Relaxed point defects in C6Si6N22Zr21 (P-3m1)

Each is one defect in a periodic cell, named by the atoms that it adds and removes. Nearby atoms may have rearranged, and its site needn't be the most stable one. Unless it was free, the lattice is the bulk crystal's, which may come from another functional.

Cu in place of one Zr atom (C42CuN154Si42Zr146), relaxed in r2SCAN:
385
Lattice="-7.9797 -2.7643 0 6.3838 -5.5285 0 0 0 72.939" pbc="T T T"
C -3.193 -5.529 0.822
C -0.001 -5.529 0.822
C 3.191 -5.529 0.822
C -4.789 -2.765 0.822
C -1.597 -2.765 0.822
C 1.595 -2.765 0.822
C -0.001 -0.001 0.822
Si -1.597 -6.451 1.456
Si 1.595 -6.45 1.456
Si -6.385 -3.686 1.456
Si -3.193 -3.686 1.456
Si -0.001 -3.686 1.456
Si 3.191 -3.686 1.456
Si -1.597 -0.922 1.456
C -1.597 -6.45 3.345
C 1.595 -6.45 3.345
C -6.385 -3.686 3.345
C -3.193 -3.686 3.345
C -0.001 -3.686 3.345
C 3.191 -3.686 3.345
C -1.597 -0.922 3.345
Si -0.001 -7.372 3.961
Si -4.789 -4.608 3.961
Si -1.597 -4.608 3.961
Si 1.595 -4.608 3.961
Si 4.787 -4.608 3.961
Si -3.193 -1.843 3.961
Si -0.001 -1.843 3.961
C -0.001 -7.372 5.859
C -4.789 -4.607 5.859
C -1.597 -4.607 5.859
C 1.595 -4.607 5.859
C 4.787 -4.607 5.859
C -3.193 -1.843 5.859
C -0.001 -1.843 5.859
Si -1.597 -6.45 6.458
Si 1.595 -6.45 6.458
Si -6.384 -3.686 6.458
Si -3.193 -3.686 6.458
Si -0.001 -3.686 6.458
Si 3.191 -3.686 6.458
Si -1.597 -0.922 6.458
N -1.596 -6.45 8.205
N 1.596 -6.45 8.205
N -6.384 -3.686 8.205
N -3.192 -3.686 8.205
N 0 -3.686 8.205
N 3.192 -3.686 8.205
N -1.596 -0.922 8.205
Zr -3.192 -5.529 9.378
Zr 0 -5.529 9.379
Zr 3.192 -5.528 9.379
Zr -4.788 -2.764 9.378
Zr -1.596 -2.764 9.378
Zr 1.596 -2.764 9.379
Zr 0 0 9.379
N 0 -7.371 10.661
N -4.788 -4.607 10.661
N -1.596 -4.607 10.661
N 1.596 -4.607 10.661
N 4.788 -4.607 10.661
N -3.192 -1.843 10.661
N 0 -1.843 10.661
Zr -1.596 -6.45 12.074
Zr 1.596 -6.45 12.074
Zr -6.383 -3.685 12.074
Zr -3.192 -3.685 12.074
Zr 0 -3.686 12.074
Zr 3.192 -3.685 12.074
Zr -1.596 -0.921 12.074
N 0.001 -7.371 13.512
N -4.787 -4.607 13.512
N -1.596 -4.607 13.512
N 1.597 -4.607 13.512
N 4.788 -4.607 13.512
N -3.191 -1.843 13.512
N 0.001 -1.843 13.512
Zr -3.191 -5.528 14.8
Zr 0.001 -5.528 14.799
Zr 3.192 -5.528 14.799
Zr -7.979 -2.764 14.799
Zr -4.787 -2.764 14.8
Zr -1.595 -2.764 14.8
Zr 1.597 -2.764 14.799
N -1.595 -6.45 16.074
N 1.597 -6.45 16.075
N -6.383 -3.685 16.074
N -3.191 -3.685 16.074
N 0.001 -3.685 16.075
N 3.193 -3.685 16.075
N -1.595 -0.921 16.074
Zr 0.001 -7.37 17.496
Zr -4.786 -4.606 17.496
Zr -1.595 -4.606 17.496
Zr 1.597 -4.606 17.495
Zr 4.788 -4.607 17.496
Zr -3.191 -1.842 17.496
Zr 0.001 -1.843 17.496
N -1.595 -6.449 18.922
N 1.597 -6.449 18.924
N -6.382 -3.684 18.922
N -3.191 -3.685 18.925
N 0.001 -3.685 18.924
N 3.193 -3.685 18.924
N -1.595 -0.922 18.922
Zr -3.188 -5.528 20.231
Zr 0.001 -5.53 20.229
Zr 3.195 -5.527 20.229
Zr -7.978 -2.763 20.221
Zr -4.788 -2.765 20.231
Zr -1.595 -2.761 20.231
Zr 1.595 -2.762 20.229
N 0.006 -7.369 21.496
N -4.788 -4.6 21.493
N -1.599 -4.61 21.493
N 1.597 -4.606 21.49
N 4.786 -4.603 21.495
N -3.185 -1.844 21.493
N 0 -1.847 21.495
Zr -1.595 -6.461 22.922
Zr 1.614 -6.443 22.903
Zr -6.393 -3.678 22.922
Zr -3.19 -3.685 22.925
Zr -0.001 -3.702 22.902
Zr 3.18 -3.674 22.902
Zr -1.583 -0.915 22.921
N 0.052 -7.342 24.311
N -4.792 -4.6 24.349
N -1.596 -4.615 24.349
N 1.598 -4.606 24.347
N 4.739 -4.575 24.309
N 0.001 -1.901 24.309
N -3.182 -1.839 24.348
Cu -0.006 -0.004 25.254
Zr -3.155 -5.573 25.649
Zr -0.026 -5.573 25.634
Zr 3.247 -5.529 25.634
Zr -4.843 -2.77 25.648
Zr -1.571 -2.711 25.649
Zr 1.573 -2.716 25.634
N 1.589 -6.451 26.915
N -3.189 -3.684 26.916
N 0.005 -3.675 26.915
N 3.201 -3.691 26.915
N -1.592 -6.39 26.96
N -6.332 -3.715 26.96
N -1.645 -0.947 26.96
Zr -0.019 -7.38 28.318
Zr 1.599 -4.606 28.335
Zr 4.81 -4.619 28.318
Zr 0.004 -1.818 28.318
Zr -4.771 -4.619 28.357
Zr -1.589 -4.586 28.357
Zr -3.208 -1.847 28.357
N -1.593 -6.443 29.762
N 1.588 -6.448 29.766
N -6.376 -3.688 29.762
N -3.189 -3.684 29.771
N 0.008 -3.675 29.766
N 3.2 -3.693 29.766
N -1.598 -0.922 29.762
Zr -3.188 -5.529 31.033
Zr 0.004 -5.53 31.03
Zr 3.197 -5.525 31.03
Zr -7.977 -2.763 31.032
Zr -4.787 -2.763 31.033
Zr -1.592 -2.76 31.033
Zr 1.596 -2.762 31.03
N 0.002 -7.369 32.333
N -4.785 -4.606 32.332
N -1.593 -4.606 32.332
N 1.599 -4.606 32.332
N 4.791 -4.607 32.333
N -3.189 -1.841 32.333
N 0.004 -1.84 32.333
Zr -1.594 -6.448 33.757
Zr 1.598 -6.448 33.757
Zr -6.381 -3.684 33.757
Zr -3.189 -3.684 33.759
Zr 0.003 -3.684 33.757
Zr 3.195 -3.684 33.757
Zr -1.593 -0.92 33.757
N 0.003 -7.37 35.181
N -4.786 -4.606 35.181
N -1.593 -4.606 35.181
N 1.599 -4.606 35.181
N 4.79 -4.606 35.181
N -3.189 -1.841 35.181
N 0.003 -1.842 35.181
Zr -3.189 -5.527 36.459
Zr 0.003 -5.527 36.459
Zr 3.195 -5.527 36.459
Zr -7.977 -2.763 36.459
Zr -4.785 -2.763 36.459
Zr -1.593 -2.763 36.459
Zr 1.598 -2.763 36.459
N -1.593 -6.448 37.751
N 1.598 -6.448 37.752
N -6.381 -3.684 37.751
N -3.189 -3.684 37.751
N 0.003 -3.684 37.752
N 3.194 -3.684 37.752
N -1.594 -0.92 37.751
Zr 0.002 -7.37 39.177
Zr -4.785 -4.606 39.177
Zr -1.593 -4.606 39.177
Zr 1.598 -4.606 39.176
Zr 4.79 -4.606 39.177
Zr -3.19 -1.841 39.177
Zr 0.003 -1.841 39.177
N -1.594 -6.449 40.601
N 1.598 -6.449 40.602
N -6.381 -3.684 40.601
N -3.19 -3.684 40.601
N 0.002 -3.684 40.602
N 3.194 -3.685 40.602
N -1.594 -0.92 40.601
Zr -3.19 -5.527 41.884
Zr 0.002 -5.527 41.884
Zr 3.194 -5.527 41.884
Zr -7.978 -2.763 41.884
Zr -4.786 -2.763 41.884
Zr -1.594 -2.763 41.884
Zr 1.598 -2.763 41.884
N 0.002 -7.37 43.173
N -4.786 -4.606 43.173
N -1.594 -4.606 43.173
N 1.598 -4.606 43.173
N 4.79 -4.606 43.173
N -3.19 -1.842 43.173
N 0.002 -1.842 43.173
Zr -1.594 -6.449 44.598
Zr 1.598 -6.449 44.598
Zr -6.382 -3.685 44.598
Zr -3.19 -3.685 44.598
Zr 0.002 -3.685 44.598
Zr 3.194 -3.685 44.598
Zr -1.594 -0.92 44.598
N 0.001 -7.37 46.023
N -4.786 -4.606 46.023
N -1.594 -4.606 46.023
N 1.597 -4.606 46.023
N 4.789 -4.606 46.023
N -3.19 -1.842 46.023
N 0.001 -1.842 46.023
Zr -3.191 -5.528 47.307
Zr 0.001 -5.528 47.307
Zr 3.193 -5.528 47.307
Zr -7.978 -2.764 47.307
Zr -4.787 -2.764 47.307
Zr -1.595 -2.763 47.307
Zr 1.597 -2.764 47.307
N -1.595 -6.449 48.595
N 1.597 -6.449 48.595
N -6.383 -3.685 48.595
N -3.191 -3.685 48.595
N 0.001 -3.685 48.595
N 3.193 -3.685 48.595
N -1.595 -0.921 48.595
Zr 0.001 -7.371 50.021
Zr -4.787 -4.607 50.021
Zr -1.595 -4.607 50.021
Zr 1.597 -4.607 50.021
Zr 4.789 -4.607 50.021
Zr -3.191 -1.842 50.021
Zr 0.001 -1.842 50.021
N -1.595 -6.45 51.445
N 1.597 -6.45 51.445
N -6.383 -3.685 51.445
N -3.191 -3.685 51.445
N 0.001 -3.685 51.445
N 3.192 -3.685 51.445
N -1.595 -0.921 51.445
Zr -3.191 -5.528 52.729
Zr 0 -5.528 52.729
Zr 3.192 -5.528 52.729
Zr -4.787 -2.764 52.729
Zr -1.596 -2.764 52.729
Zr 1.596 -2.764 52.729
Zr 0 0 52.729
N 0 -7.371 54.017
N -4.788 -4.607 54.016
N -1.596 -4.607 54.016
N 1.596 -4.607 54.017
N 4.788 -4.607 54.017
N -3.192 -1.843 54.016
N 0 -1.843 54.017
Zr -1.596 -6.45 55.444
Zr 1.596 -6.45 55.444
Zr -6.384 -3.686 55.444
Zr -3.192 -3.686 55.444
Zr 0 -3.686 55.444
Zr 3.192 -3.686 55.444
Zr -1.596 -0.921 55.444
N 0 -7.371 56.869
N -4.788 -4.607 56.869
N -1.596 -4.607 56.869
N 1.596 -4.607 56.869
N 4.788 -4.607 56.869
N -3.192 -1.843 56.869
N 0 -1.843 56.869
Zr -3.192 -5.529 58.152
Zr 0 -5.529 58.152
Zr 3.192 -5.529 58.152
Zr -4.788 -2.764 58.152
Zr -1.596 -2.764 58.152
Zr 1.596 -2.764 58.152
Zr 0 0 58.152
N -1.596 -6.45 59.433
N 1.595 -6.45 59.433
N -6.384 -3.686 59.433
N -3.192 -3.686 59.433
N 0 -3.686 59.433
N 3.191 -3.686 59.433
N -1.596 -0.922 59.433
Zr -0.001 -7.372 60.871
Zr -4.788 -4.607 60.871
Zr -1.597 -4.607 60.871
Zr 1.595 -4.607 60.871
Zr 4.787 -4.607 60.871
Zr -3.193 -1.843 60.871
Zr -0.001 -1.843 60.871
N -1.597 -6.45 62.284
N 1.595 -6.45 62.284
N -6.385 -3.686 62.284
N -3.193 -3.686 62.284
N -0.001 -3.686 62.284
N 3.191 -3.686 62.284
N -1.597 -0.922 62.284
Zr -3.193 -5.529 63.568
Zr -0.001 -5.529 63.568
Zr 3.191 -5.529 63.568
Zr -4.789 -2.765 63.568
Zr -1.597 -2.765 63.568
Zr 1.595 -2.765 63.568
Zr -0.001 -0.001 63.568
N -0.001 -7.372 64.741
N -4.789 -4.608 64.741
N -1.597 -4.608 64.741
N 1.595 -4.608 64.741
N 4.787 -4.608 64.741
N -3.193 -1.843 64.741
N -0.001 -1.843 64.741
Si -0.001 -7.372 66.488
Si -4.789 -4.608 66.488
Si -1.597 -4.608 66.488
Si 1.595 -4.608 66.488
Si 4.787 -4.608 66.488
Si -3.193 -1.843 66.488
Si -0.001 -1.843 66.488
C -1.597 -6.451 67.087
C 1.595 -6.451 67.087
C -6.385 -3.686 67.087
C -3.193 -3.686 67.087
C -0.001 -3.686 67.087
C 3.191 -3.686 67.087
C -1.597 -0.922 67.087
Si -1.597 -6.451 68.986
Si 1.595 -6.451 68.986
Si -6.385 -3.686 68.986
Si -3.193 -3.686 68.986
Si -0.001 -3.686 68.986
Si 3.191 -3.686 68.986
Si -1.597 -0.922 68.986
C -0.001 -7.372 69.601
C -4.789 -4.608 69.601
C -1.597 -4.608 69.601
C 1.595 -4.608 69.601
C 4.787 -4.608 69.601
C -3.193 -1.843 69.601
C -0.001 -1.843 69.601
Si -0.001 -7.372 71.491
Si -4.789 -4.608 71.491
Si -1.597 -4.608 71.491
Si 1.595 -4.608 71.491
Si 4.787 -4.608 71.491
Si -3.193 -1.843 71.491
Si -0.001 -1.843 71.491
C -3.193 -5.529 72.124
C -0.001 -5.529 72.124
C 3.191 -5.529 72.124
C -4.789 -2.765 72.124
C -1.597 -2.765 72.124
C 1.595 -2.765 72.124
C -0.001 -0.001 72.124

Cu in place of one Si atom (C42CuN154Si41Zr147, net moment 0.8 μB), relaxed in r2SCAN:
385
Lattice="-7.9797 -2.7643 0 6.3838 -5.5285 0 0 0 72.939" pbc="T T T"
C -3.293 -5.452 0.729
C 0.1 -5.469 0.71
C 0.014 -0.126 0.728
C 3.207 -5.527 0.807
C -4.789 -2.75 0.807
C -1.598 -2.766 0.806
C 1.604 -2.769 0.798
Cu -1.582 -6.442 1.528
Si 1.591 -6.448 1.455
Si -6.376 -3.676 1.459
Si -3.191 -3.68 1.458
Si -0.015 -3.691 1.456
Si 3.208 -3.695 1.462
Si -1.591 -0.914 1.461
C 1.584 -6.449 3.336
C -6.393 -3.687 3.339
C -3.199 -3.691 3.338
C -0.008 -3.697 3.336
C 3.191 -3.687 3.341
C -1.598 -0.923 3.34
C -1.612 -6.459 3.5
Si -0.033 -7.363 3.968
Si -4.795 -4.609 3.957
Si -1.607 -4.639 3.968
Si 1.59 -4.61 3.955
Si 4.802 -4.599 3.976
Si -3.199 -1.846 3.954
Si -0.007 -1.849 3.956
C 0.009 -7.385 5.874
C -4.792 -4.615 5.857
C -1.604 -4.592 5.874
C 1.584 -4.611 5.856
C 4.761 -4.623 5.88
C -3.2 -1.847 5.854
C -0.005 -1.843 5.856
Si -1.604 -6.455 6.443
Si 1.589 -6.457 6.458
Si -6.385 -3.689 6.459
Si -3.196 -3.687 6.458
Si -0.011 -3.685 6.459
Si 3.182 -3.696 6.461
Si -1.607 -0.924 6.46
N -1.603 -6.454 8.203
N 1.593 -6.451 8.208
N -6.39 -3.693 8.209
N -3.203 -3.687 8.208
N -0.004 -3.687 8.209
N 3.181 -3.687 8.21
N -1.603 -0.931 8.21
Zr -3.198 -5.533 9.372
Zr -0.008 -5.533 9.372
Zr 3.185 -5.532 9.377
Zr -4.795 -2.768 9.376
Zr -1.603 -2.769 9.377
Zr 1.589 -2.768 9.379
Zr -0.007 -0.003 9.372
N -0.008 -7.374 10.661
N -4.794 -4.61 10.663
N -1.603 -4.612 10.662
N 1.589 -4.612 10.663
N 4.782 -4.61 10.661
N -3.199 -1.847 10.663
N -0.007 -1.846 10.664
Zr -1.602 -6.453 12.075
Zr 1.589 -6.453 12.076
Zr -6.39 -3.689 12.076
Zr -3.198 -3.689 12.076
Zr -0.006 -3.689 12.076
Zr 3.186 -3.689 12.076
Zr -1.602 -0.925 12.076
N -0.006 -7.374 13.513
N -4.794 -4.61 13.513
N -1.602 -4.61 13.513
N 1.59 -4.61 13.513
N 4.782 -4.61 13.513
N -3.198 -1.846 13.513
N -0.006 -1.846 13.513
Zr -3.197 -5.532 14.791
Zr -0.006 -5.532 14.791
Zr 3.186 -5.532 14.791
Zr -4.794 -2.767 14.791
Zr -1.602 -2.767 14.791
Zr 1.59 -2.767 14.791
Zr -0.006 -0.003 14.791
N -1.601 -6.453 16.075
N 1.591 -6.453 16.075
N -6.389 -3.689 16.075
N -3.197 -3.689 16.075
N -0.005 -3.689 16.075
N 3.187 -3.689 16.075
N -1.601 -0.924 16.075
Zr -0.005 -7.374 17.499
Zr -4.793 -4.61 17.499
Zr -1.601 -4.61 17.499
Zr 1.591 -4.61 17.499
Zr 4.783 -4.61 17.499
Zr -3.197 -1.846 17.499
Zr -0.005 -1.846 17.499
N -1.601 -6.452 18.926
N 1.591 -6.452 18.926
N -6.388 -3.688 18.926
N -3.196 -3.688 18.926
N -0.005 -3.688 18.926
N 3.187 -3.688 18.926
N -1.601 -0.924 18.926
Zr -3.196 -5.531 20.211
Zr -0.004 -5.531 20.211
Zr 3.188 -5.531 20.211
Zr -4.792 -2.767 20.211
Zr -1.6 -2.767 20.211
Zr 1.592 -2.767 20.211
Zr -0.004 -0.002 20.211
N -0.004 -7.374 21.496
N -4.792 -4.609 21.496
N -1.6 -4.609 21.496
N 1.592 -4.609 21.496
N 4.784 -4.609 21.496
N -3.196 -1.845 21.496
N -0.004 -1.845 21.496
Zr -1.6 -6.452 22.919
Zr 1.592 -6.452 22.919
Zr -6.387 -3.688 22.919
Zr -3.196 -3.688 22.919
Zr -0.004 -3.688 22.919
Zr 3.188 -3.688 22.919
Zr -1.6 -0.923 22.919
N -0.003 -7.373 24.344
N -4.791 -4.609 24.344
N -1.599 -4.609 24.344
N 1.593 -4.609 24.344
N 4.785 -4.609 24.344
N -3.195 -1.845 24.344
N -0.003 -1.845 24.344
Zr -3.195 -5.53 25.63
Zr -0.003 -5.53 25.63
Zr 3.189 -5.53 25.63
Zr -4.791 -2.766 25.63
Zr -1.599 -2.766 25.63
Zr 1.593 -2.766 25.63
Zr -0.003 -0.002 25.63
N -1.599 -6.451 26.916
N 1.593 -6.451 26.916
N -6.386 -3.687 26.916
N -3.195 -3.687 26.916
N -0.003 -3.687 26.916
N 3.189 -3.687 26.916
N -1.599 -0.923 26.916
Zr -0.002 -7.372 28.34
Zr -4.79 -4.608 28.34
Zr -1.598 -4.608 28.34
Zr 1.594 -4.608 28.34
Zr 4.786 -4.608 28.34
Zr -3.194 -1.844 28.34
Zr -0.002 -1.844 28.34
N -1.598 -6.451 29.764
N 1.594 -6.451 29.764
N -6.386 -3.687 29.764
N -3.194 -3.687 29.764
N -0.002 -3.687 29.764
N 3.19 -3.687 29.764
N -1.598 -0.922 29.764
Zr -3.193 -5.529 31.05
Zr -0.001 -5.529 31.05
Zr 3.19 -5.529 31.05
Zr -4.789 -2.765 31.05
Zr -1.597 -2.765 31.05
Zr 1.595 -2.765 31.05
Zr -0.001 -0.001 31.05
N -0.001 -7.372 32.336
N -4.789 -4.608 32.336
N -1.597 -4.608 32.336
N 1.595 -4.608 32.336
N 4.787 -4.608 32.336
N -3.193 -1.843 32.336
N -0.001 -1.843 32.336
Zr -1.597 -6.45 33.76
Zr 1.595 -6.45 33.76
Zr -6.384 -3.686 33.76
Zr -3.193 -3.686 33.76
Zr -0.001 -3.686 33.76
Zr 3.191 -3.686 33.76
Zr -1.597 -0.922 33.76
N 0 -7.371 35.184
N -4.788 -4.607 35.184
N -1.596 -4.607 35.184
N 1.596 -4.607 35.184
N 4.788 -4.607 35.184
N -3.192 -1.843 35.184
N 0 -1.843 35.184
Zr -3.192 -5.528 36.47
Zr 0 -5.528 36.47
Zr 3.192 -5.528 36.47
Zr -4.788 -2.764 36.47
Zr -1.596 -2.764 36.47
Zr 1.596 -2.764 36.47
Zr 0 0 36.47
N -1.596 -6.45 37.755
N 1.596 -6.45 37.755
N -6.383 -3.685 37.755
N -3.191 -3.685 37.755
N 0 -3.685 37.755
N 3.192 -3.685 37.755
N -1.596 -0.921 37.755
Zr 0.001 -7.371 39.18
Zr -4.787 -4.607 39.18
Zr -1.595 -4.607 39.18
Zr 1.597 -4.607 39.18
Zr 4.789 -4.607 39.18
Zr -3.191 -1.842 39.18
Zr 0.001 -1.842 39.18
N -1.595 -6.449 40.604
N 1.597 -6.449 40.604
N -6.382 -3.685 40.604
N -3.191 -3.685 40.604
N 0.001 -3.685 40.604
N 3.193 -3.685 40.604
N -1.595 -0.921 40.604
Zr -3.19 -5.528 41.89
Zr 0.002 -5.528 41.89
Zr 3.194 -5.528 41.89
Zr -7.978 -2.763 41.89
Zr -4.786 -2.763 41.89
Zr -1.594 -2.763 41.89
Zr 1.598 -2.763 41.89
N 0.002 -7.37 43.176
N -4.786 -4.606 43.176
N -1.594 -4.606 43.176
N 1.598 -4.606 43.176
N 4.79 -4.606 43.176
N -3.19 -1.842 43.176
N 0.002 -1.842 43.176
Zr -1.594 -6.449 44.6
Zr 1.598 -6.449 44.6
Zr -6.381 -3.684 44.6
Zr -3.189 -3.684 44.6
Zr 0.002 -3.684 44.6
Zr 3.194 -3.684 44.6
Zr -1.594 -0.92 44.6
N 0.003 -7.37 46.024
N -4.785 -4.606 46.024
N -1.593 -4.606 46.024
N 1.599 -4.606 46.024
N 4.791 -4.606 46.024
N -3.189 -1.841 46.024
N 0.003 -1.841 46.024
Zr -3.189 -5.527 47.309
Zr 0.003 -5.527 47.309
Zr 3.195 -5.527 47.309
Zr -7.977 -2.763 47.309
Zr -4.785 -2.763 47.309
Zr -1.593 -2.763 47.309
Zr 1.599 -2.763 47.309
N -1.592 -6.448 48.596
N 1.599 -6.448 48.596
N -6.38 -3.684 48.596
N -3.188 -3.684 48.596
N 0.003 -3.684 48.596
N 3.195 -3.684 48.596
N -1.593 -0.92 48.596
Zr 0.004 -7.369 50.021
Zr -4.784 -4.605 50.021
Zr -1.592 -4.605 50.021
Zr 1.6 -4.605 50.021
Zr 4.792 -4.605 50.021
Zr -3.188 -1.841 50.021
Zr 0.004 -1.841 50.021
N -1.592 -6.448 51.444
N 1.6 -6.448 51.444
N -6.379 -3.683 51.444
N -3.188 -3.683 51.444
N 0.004 -3.683 51.444
N 3.196 -3.683 51.444
N -1.592 -0.919 51.444
Zr -1.591 -8.29 52.728
Zr -3.187 -5.526 52.728
Zr 0.005 -5.526 52.728
Zr 3.197 -5.526 52.728
Zr -4.783 -2.762 52.728
Zr -1.591 -2.762 52.728
Zr 1.601 -2.762 52.728
N 0.005 -7.369 54.015
N -4.783 -4.604 54.015
N -1.591 -4.604 54.015
N 1.601 -4.604 54.015
N 4.793 -4.604 54.015
N -3.187 -1.84 54.015
N 0.005 -1.84 54.015
Zr -1.591 -6.447 55.443
Zr 1.601 -6.447 55.443
Zr -6.378 -3.683 55.443
Zr -3.187 -3.683 55.443
Zr 0.005 -3.683 55.443
Zr 3.197 -3.683 55.443
Zr -1.591 -0.919 55.443
N 0.006 -7.368 56.865
N -4.782 -4.604 56.865
N -1.59 -4.604 56.865
N 1.602 -4.604 56.865
N 4.794 -4.604 56.866
N -3.186 -1.84 56.865
N 0.006 -1.84 56.866
Zr -1.59 -8.29 58.147
Zr -3.186 -5.525 58.147
Zr 0.006 -5.525 58.147
Zr 3.198 -5.525 58.147
Zr -4.782 -2.761 58.147
Zr -1.59 -2.761 58.147
Zr 1.602 -2.761 58.147
N -1.59 -6.447 59.43
N 1.602 -6.447 59.43
N -6.377 -3.682 59.43
N -3.186 -3.682 59.43
N 0.006 -3.682 59.43
N 3.198 -3.682 59.43
N -1.59 -0.918 59.43
Zr 0.007 -7.368 60.867
Zr -4.781 -4.604 60.867
Zr -1.589 -4.604 60.867
Zr 1.603 -4.604 60.867
Zr 4.795 -4.604 60.867
Zr -3.185 -1.839 60.867
Zr 0.007 -1.839 60.867
N -1.589 -6.446 62.279
N 1.603 -6.446 62.28
N -6.377 -3.682 62.279
N -3.185 -3.682 62.28
N 0.007 -3.682 62.28
N 3.199 -3.682 62.279
N -1.589 -0.918 62.279
Zr -1.589 -8.289 63.557
Zr -3.185 -5.525 63.557
Zr 0.007 -5.525 63.557
Zr 3.199 -5.525 63.557
Zr -4.781 -2.76 63.557
Zr -1.589 -2.761 63.557
Zr 1.603 -2.76 63.557
N 0.007 -7.367 64.737
N -4.78 -4.603 64.737
N -1.589 -4.604 64.737
N 1.604 -4.603 64.737
N 4.796 -4.603 64.737
N -3.184 -1.839 64.737
N 0.007 -1.839 64.737
Si 0.007 -7.367 66.476
Si -4.78 -4.602 66.475
Si -1.588 -4.604 66.476
Si 1.605 -4.603 66.476
Si 4.797 -4.603 66.476
Si -3.184 -1.838 66.476
Si 0.007 -1.839 66.476
C -1.588 -6.446 67.086
C 1.604 -6.446 67.083
C -6.377 -3.681 67.081
C -3.184 -3.681 67.083
C 0.008 -3.683 67.081
C 3.202 -3.68 67.081
C -1.588 -0.917 67.084
Si -1.587 -6.445 68.979
Si 1.606 -6.447 68.973
Si -6.377 -3.68 68.97
Si -3.183 -3.679 68.974
Si 0.008 -3.684 68.97
Si 3.204 -3.68 68.97
Si -1.589 -0.917 68.976
C 0.009 -7.368 69.598
C -4.783 -4.6 69.593
C -1.588 -4.601 69.598
C 1.61 -4.6 69.589
C 4.797 -4.602 69.603
C -3.183 -1.838 69.599
C 0.009 -1.843 69.593
Si 0.017 -7.372 71.481
Si -4.791 -4.59 71.471
Si -1.587 -4.593 71.482
Si 1.623 -4.597 71.466
Si 4.791 -4.605 71.489
Si 0.007 -1.855 71.472
Si -3.183 -1.838 71.483
C -3.185 -5.522 72.141
C 0.012 -5.52 72.127
C 3.196 -5.527 72.131
C -7.968 -2.762 72.141
C -4.775 -2.762 72.131
C -1.589 -2.754 72.131
C 1.605 -2.762 72.14
